Relaxed structures: Cu5Sn4 with Ni on 6 of 15 Cu sites

The cell and atoms relaxed within their starting symmetry. The learned potential PET-MAD chose the sites of any additives.

The crystal (Cu9Ni6Sn12), relaxed in r2SCAN:
27
Lattice="7.1423 -0.0054 0.0051 -3.5759 6.2083 0.0114 0.007 -0.0727 10.1924" pbc="T T T"
Sn 0.934 2.121 0.054
Ni -1.243 6.205 0.06
Cu 3.426 2.025 1.298
Cu -0.209 4.129 1.282
Cu 3.525 6.131 1.32
Ni 4.573 4.007 2.504
Sn 5.937 1.906 2.632
Sn 2.068 4.197 2.636
Sn 2.299 0.009 2.713
Cu 3.443 2.074 3.842
Ni -0.195 4.104 3.843
Ni 3.468 6.138 3.853
Sn 0.992 2.063 4.959
Sn 1.076 6.129 5.043
Sn 4.634 4.133 5.137
Cu 7.024 0.02 6.342
Cu 3.407 2.038 6.345
Cu -0.135 4.091 6.375
Ni 1.057 2.11 7.587
Sn -1.318 6.07 7.61
Sn 5.682 1.943 7.729
Sn 2.318 4.278 7.685
Ni 7.087 -0.027 8.913
Cu 3.327 1.97 8.917
Cu -0.143 4.082 8.918
Sn 4.523 3.986 10.071
Sn 1.264 6.117 10.189
